Relaxed structures from a DFT study of the aqueous cleavage of the Si-Si bond of Si(SiH3)2(OH)-SiH3 (a cluster model of silicon) by F⁻; 1 further explicit water

They can include metastable forms and fragments. Learned potentials proposed many of the starting structures.

The reactants' complex (1 F, 12 H, 2 O and 4 Si atoms, charge -1, singlet), relaxed in B3LYP-D4 in a continuum of water:
19
pbc="F F F"
O -0.763 1.469 0.921
Si 0.293 0.684 -0.078
Si -0.768 -0.273 -1.953
Si 1.863 2.247 -0.861
Si 1.481 -1.033 1.017
F -2.679 0.201 1.789
O -2.57 -2.346 1.423
H -1.571 0.936 1.29
H -1.738 -1.331 -1.56
H -1.506 0.754 -2.74
H 0.253 -0.892 -2.843
H 2.835 1.568 -1.761
H 1.206 3.342 -1.626
H 2.622 2.863 0.262
H 0.572 -2.111 1.499
H 2.46 -1.647 0.08
H 2.23 -0.513 2.195
H -1.628 -2.565 1.383
H -2.594 -1.354 1.564

The products' complex (1 F, 12 H, 2 O and 4 Si atoms, charge -1, singlet), relaxed in B3LYP-D4 in a continuum of water:
19
pbc="F F F"
O 0.988 -1.239 0.702
Si 1.29 -0.483 -0.654
Si 1.564 1.859 -0.394
Si -0.227 -0.95 -2.417
Si -2.414 -0.544 1.11
F 2.752 -0.957 -1.299
O 1.17 0.137 2.934
H 1.083 -0.386 2.077
H 2.755 2.189 0.442
H 1.745 2.546 -1.706
H 0.376 2.475 0.26
H -1.472 -0.144 -2.282
H -0.628 -2.386 -2.452
H 0.361 -0.619 -3.747
H -2.231 -1.671 0.166
H -1.887 -0.91 2.446
H -1.724 0.664 0.604
H -3.867 -0.254 1.231
H 0.365 0.672 2.98

An intermediate (1 F, 12 H, 2 O and 4 Si atoms, charge -1, singlet), relaxed in B3LYP-D4 in a continuum of water:
19
pbc="F F F"
O 0.914 0.808 -2.431
Si 0.471 0.184 -0.885
Si -1.543 -0.974 -1.169
Si 2.289 -1.19 -0.385
Si 0.247 2.019 0.551
F 0.007 -0.744 1.193
O -1.887 -0.453 2.912
H 0.283 1.42 -2.839
H -2.618 -0.448 -0.284
H -1.396 -2.428 -0.884
H -2.069 -0.874 -2.567
H 2.978 -0.761 0.862
H 3.327 -1.181 -1.461
H 1.878 -2.61 -0.215
H 1.245 1.988 1.657
H -1.105 2.079 1.171
H 0.443 3.325 -0.152
H -2.307 0.392 2.694
H -1.158 -0.552 2.231

An intermediate (1 F, 12 H, 2 O and 4 Si atoms, charge -1, singlet), relaxed in B3LYP-D4 in a continuum of water:
19
pbc="F F F"
O -0.678 -0.436 -0.713
Si 0.786 0.299 -0.733
Si 0.509 2.507 -1.494
Si 1.921 0.079 1.323
Si -0.788 -2.685 1.517
F 1.729 -0.458 -1.852
O -3.002 0.966 -1.252
H -0.781 -1.209 0.008
H -0.284 3.276 -0.499
H -0.198 2.532 -2.801
H 1.833 3.166 -1.654
H 1.052 0.55 2.432
H 2.345 -1.32 1.586
H 3.14 0.935 1.293
H 0.185 -3.848 1.381
H -2.05 -3.487 1.806
H -0.45 -2.286 2.946
H -3.078 0.981 -2.217
H -2.19 0.437 -1.077
